Relaxed surfaces of FeGeSi30 (P1)

Miller indices refer to the conventional cell with roughly a = 8.6 Å, b = 9.4 Å, c = 9.4 Å, alpha = 70.5°, beta = 68.6°, gamma = 68.6°. A slab's termination, or an adsorbate's site, needn't be the most stable one. Unless it was free, the lattice is the bulk crystal's, which may come from another functional.

A (01-1) slab (2 Fe, 2 Ge and 60 Si atoms), relaxed in r2SCAN with the first 32 atoms held:
64
Lattice="8.5889 0 0 1.7188 13.7446 0 0 0 23.6765" pbc="T T F"
Fe 8.588 0.001 9.811
Si 3.407 1.723 9.816
Si 6.865 3.426 9.804
Si 1.697 5.153 9.803
Si 5.151 6.873 9.798
Si 8.589 8.593 9.802
Si 3.429 10.335 9.794
Si 6.879 12.024 9.814
Si 7.757 1.652 11.103
Si 4.305 8.61 11.144
Si 2.537 12.099 11.109
Si 4.289 0.003 11.156
Si 2.564 3.447 11.175
Si 6.007 5.152 11.169
Si 9.416 6.863 11.161
Si 7.725 10.301 11.174
Si 6.018 0.85 12.502
Si 0.847 2.565 12.507
Si 4.297 4.303 12.536
Si 7.704 6.018 12.541
Ge 2.584 7.731 12.542
Si 6 9.438 12.534
Si 9.437 11.192 12.509
Si 4.279 12.899 12.502
Si 1.714 0.862 13.874
Si 5.16 2.573 13.867
Si 8.59 4.298 13.867
Si 6.793 7.703 13.94
Si 1.688 9.479 13.89
Si 5.132 11.169 13.864
Si 8.575 12.892 13.882
Si 3.515 6.022 13.963
Si 7.159 5.717 6.919
Si 3.085 8.083 6.919
Ge 6.521 1.165 6.978
Si 3.602 12.615 7.281
Si 5.088 4.81 7.694
Si 5.144 8.989 7.684
Si 8.559 2.125 7.859
Si 1.587 11.694 7.872
Si 5.159 2.598 8.43
Si 8.487 4.379 8.414
Si 3.36 6.193 8.373
Si 6.896 7.613 8.375
Si 1.782 9.425 8.429
Si 5.116 11.206 8.423
Si 1.692 0.796 8.528
Si 8.542 13.113 8.557
Si 6.907 3.428 15.228
Fe 4.917 7.287 15.155
Si 0.022 0.065 15.284
Si 3.402 1.731 15.291
Si 1.658 5.292 15.254
Si 8.523 8.627 15.274
Si 3.437 10.241 15.285
Si 6.896 11.891 15.26
Si 5.862 5.56 15.648
Si 1.6 3.069 15.982
Si 5.125 13.239 15.989
Si 3.085 7.909 16.121
Si 8.448 10.626 16.485
Si 3.097 12.262 16.515
Si 8.215 2.023 16.669
Si 1.007 7.058 16.724

A (110) slab (2 Fe, 2 Ge and 60 Si atoms), relaxed in r2SCAN with the first 22 atoms held:
64
Lattice="9.41 0 0 -0.0009 10.1638 0 0 0 27.4929" pbc="T T F"
Si 0.024 2.19 11.689
Si 7.074 2.189 11.694
Si 0.881 4.361 12.104
Fe 3.136 4.357 12.116
Si 3.881 6.446 12.512
Si 6.252 6.518 12.524
Si 7.058 8.695 12.926
Si 9.408 8.705 12.934
Si 0.777 0.726 13.361
Si 3.126 0.748 13.353
Si 3.889 2.966 13.718
Si 6.261 2.928 13.774
Si 0.017 5.08 14.193
Si 7.067 5.095 14.203
Si 3.12 7.247 14.612
Si 0.768 7.259 14.624
Si 3.886 9.442 15.028
Ge 6.268 9.434 15.066
Si 0.006 1.46 15.46
Si 7.062 1.486 15.46
Si 0.788 3.637 15.88
Si 3.136 3.646 15.86
Si 2.239 8.806 7.34
Si 6.774 3.031 7.67
Si 3.828 0.235 7.993
Si 6.072 0.827 8.002
Si 0.473 5.259 8.083
Si 8.977 3.123 8.446
Si 3.693 7.394 8.675
Ge 2.754 5.162 8.776
Si 7.31 9.331 9.016
Si 0.356 9.359 9.023
Si 6.032 7.383 9.051
Si 0.737 1.448 9.581
Si 3.063 1.583 9.694
Si 6.321 3.597 9.953
Si 3.962 3.681 10.177
Si 0.037 5.805 10.367
Si 7.044 5.791 10.42
Si 0.819 7.983 10.861
Si 3.163 7.989 10.914
Si 6.359 10.143 11.176
Si 3.966 0.018 11.259
Si 3.899 5.816 16.308
Si 6.277 5.823 16.29
Si 9.319 7.988 16.631
Si 6.982 7.992 16.913
Si 0.814 10.126 17.095
Si 3.195 10.144 17.19
Si 3.884 2.21 17.583
Si 6.236 2.184 17.604
Si 7.047 4.395 18.05
Si 9.398 4.381 18.026
Si 2.989 6.724 18.349
Si 0.666 6.649 18.42
Si 4.394 8.611 18.579
Si 6.977 0.318 18.883
Fe 6.509 8.355 19.071
Si 9.316 0.569 19.221
Si 1.116 2.641 19.201
Si 6.122 6.157 19.376
Si 4.031 5.024 19.468
Si 8.664 8.284 19.479
Si 3.366 2.787 19.867

A (101) slab (2 Fe, 2 Ge and 60 Si atoms), relaxed in r2SCAN with the first 22 atoms held:
64
Lattice="9.4083 0 0 0.0035 10.1629 0 0 0 27.4842" pbc="T T F"
Si 2.343 6.539 11.602
Si 9.405 6.55 11.633
Si 3.128 4.363 12.037
Si 5.489 4.36 12.027
Si 6.268 2.18 12.421
Si 8.614 2.185 12.462
Si 2.358 0.005 12.863
Si 0.01 10.159 12.873
Si 3.107 7.984 13.289
Si 5.461 7.978 13.26
Si 6.275 5.821 13.708
Si 8.646 5.874 13.776
Si 2.344 3.636 14.131
Si 9.403 3.654 14.132
Si 5.479 1.48 14.527
Si 3.129 1.455 14.551
Si 8.695 9.35 14.978
Ge 6.287 9.426 14.962
Si 2.252 7.263 15.383
Fe 9.409 7.26 15.383
Si 3.108 5.094 15.805
Si 5.469 5.103 15.799
Si 9.153 5.712 7.627
Si 3.92 0.934 7.997
Si 8.529 7.939 8.083
Si 6.417 9.062 8.147
Ge 3.223 3.475 8.176
Si 1.99 5.578 8.281
Fe 6.048 1.093 8.428
Si 5.606 3.215 8.607
Si 8.155 1.375 8.912
Si 2.484 9.549 9.099
Si 0.168 9.658 9.144
Si 5.479 7.294 9.441
Si 3.135 7.286 9.468
Si 6.305 5.087 9.892
Si 8.652 5.122 9.914
Si 9.344 2.897 10.31
Si 2.315 2.882 10.394
Si 5.572 0.768 10.605
Si 3.231 0.753 10.868
Si 6.263 8.74 11.192
Si 8.643 8.717 11.176
Si 8.542 2.924 16.219
Si 6.157 2.881 16.307
Si 2.33 0.725 16.64
Si 9.384 0.749 16.574
Si 5.455 8.734 17.121
Si 3.048 8.675 17.159
Si 8.667 6.608 17.362
Si 6.331 6.59 17.469
Si 0.004 4.457 17.816
Si 2.316 4.303 17.862
Si 6.528 0.169 18.431
Si 2.823 2.099 18.477
Si 5.311 2.19 18.512
Si 0.443 8.127 18.631
Si 8.87 0.096 18.81
Si 3.331 5.985 19.094
Si 5.522 5.316 19.228
Si 8.598 3.119 19.495
Si 2.6 8.18 19.475
Si 0.856 1.597 20.077
Si 6.364 3.401 20.284

A (111) slab (2 Fe, 2 Ge and 60 Si atoms), relaxed in r2SCAN with the first 28 atoms held:
64
Lattice="10.1629 0 0 -4.3576 9.1823 0 0 0 27.9604" pbc="T T F"
Si 2.174 0.231 11.34
Si -0.71 3.698 11.361
Si 5.093 4.839 11.389
Si 2.183 8.249 11.357
Si 0.018 0.003 12.241
Si 5.839 1.143 12.22
Si 2.902 4.617 12.218
Si -1.441 5.752 12.234
Ge 3.623 0.911 13.105
Si -0.701 2.08 13.081
Si 6.553 5.532 13.109
Si 2.188 6.676 13.099
Si 7.28 1.839 13.941
Si 2.903 3.02 13.954
Si 0 6.429 13.965
Si 5.877 7.615 14.019
Si 0.741 2.743 14.813
Si 6.543 3.906 14.802
Si 3.658 7.357 14.815
Si -0.81 8.46 14.875
Si 7.26 0.229 15.659
Si 4.367 3.686 15.673
Si 0.009 4.815 15.676
Fe -2.9 8.267 15.674
Si 5.076 0 16.532
Si 0.761 1.067 16.489
Si -2.175 4.617 16.511
Si 3.64 5.752 16.531
Si -2.077 8.313 7.111
Si 2.574 8.489 7.877
Si 0.233 8.945 7.976
Si 0.905 0.607 8.252
Si 3.05 6.256 8.315
Si -1.171 4.889 8.524
Fe 1.033 5.373 8.556
Si 8.708 0.772 8.726
Si -2.781 6.645 8.732
Si 4.321 1.723 9.128
Si 8.09 2.945 9.542
Si 5.101 6.413 9.579
Si 2.092 2.024 9.667
Si 0.784 7.247 9.696
Si 1.387 4.172 10.404
Si 5.898 2.786 10.483
Si -1.455 7.347 10.538
Si 4.401 8.443 10.556
Si 8.68 1.029 17.339
Si 4.408 2.058 17.334
Si -3.012 6.699 17.319
Si 1.488 5.472 17.367
Si 2.23 1.835 18.183
Si 0.772 7.511 18.222
Si 4.975 6.544 18.342
Si 8.07 3.089 18.389
Si -1.483 7.697 18.723
Si 1.819 3.964 19.127
Si 5.709 2.775 19.182
Si 4.406 8.723 19.177
Si 4.194 4.596 19.445
Si 2.037 8.845 19.634
Si 2.672 0.396 20.027
Si 0.383 1.029 20.029
Ge -0.37 3.35 20.341
Si 5.011 1.111 20.798

A (011) slab (2 Fe, 2 Ge and 60 Si atoms), relaxed in r2SCAN with the first 28 atoms held:
64
Lattice="8.5889 0 0 -0.0029 10.8635 0 0 0 27.8868" pbc="T T F"
Si 6 2.696 11.345
Si 1.694 4.052 11.369
Si 6.012 8.155 11.363
Si 1.716 9.486 11.368
Si 4.288 1.361 12.236
Si 8.58 5.423 12.239
Si 4.279 6.794 12.218
Si 8.577 10.845 12.203
Si 2.562 2.721 13.099
Si 6.84 4.077 13.058
Si 2.562 8.126 13.1
Si 6.875 9.486 13.092
Si 0.868 1.331 13.927
Si 5.122 5.435 13.942
Si 5.149 10.853 13.945
Si 0.883 6.722 14.013
Ge 7.735 2.729 14.807
Si 3.355 4.127 14.835
Si 7.733 8.121 14.815
Si 3.429 9.493 14.804
Si 5.978 1.348 15.675
Fe 1.714 5.43 15.664
Si 6.004 6.775 15.662
Si 1.711 10.849 15.664
Si 4.266 2.728 16.519
Si 0.077 4.15 16.516
Si 4.275 8.12 16.511
Si 8.571 9.5 16.518
Ge 4.021 8.644 7.654
Si 7.538 2.12 7.781
Si 0.202 4.063 7.823
Si 2.096 10.148 7.873
Si 8.407 9.885 8.223
Fe 6.673 0.379 8.511
Si 4.961 1.802 8.565
Si 2.665 1.304 8.841
Si 2.724 7.207 9.004
Si 7.122 4.961 9.14
Si 5.075 3.986 9.52
Si 0.719 8.175 9.629
Si 5.341 9.714 9.631
Si 0.887 2.648 9.693
Si 7.642 1.222 10.367
Si 3.401 5.436 10.441
Si 7.685 6.758 10.528
Si 3.48 10.779 10.589
Si 2.467 6.742 17.285
Si 6.867 0.011 17.38
Si 2.582 1.333 17.373
Si 6.808 5.405 17.365
Si 0.968 2.743 18.285
Si 5.08 4.085 18.279
Si 0.736 8.069 18.255
Si 5.251 9.454 18.289
Si 7.535 1.769 18.764
Si 3.241 10.443 18.755
Si 3.212 5.332 19.072
Si 7.509 6.822 19.132
Si 8.18 4.763 19.946
Si 3.875 7.406 19.893
Si 2.089 8.938 19.996
Si 6.384 3.211 20.074
Si 1.702 3.904 20.2
Si 5.973 8.279 20.206
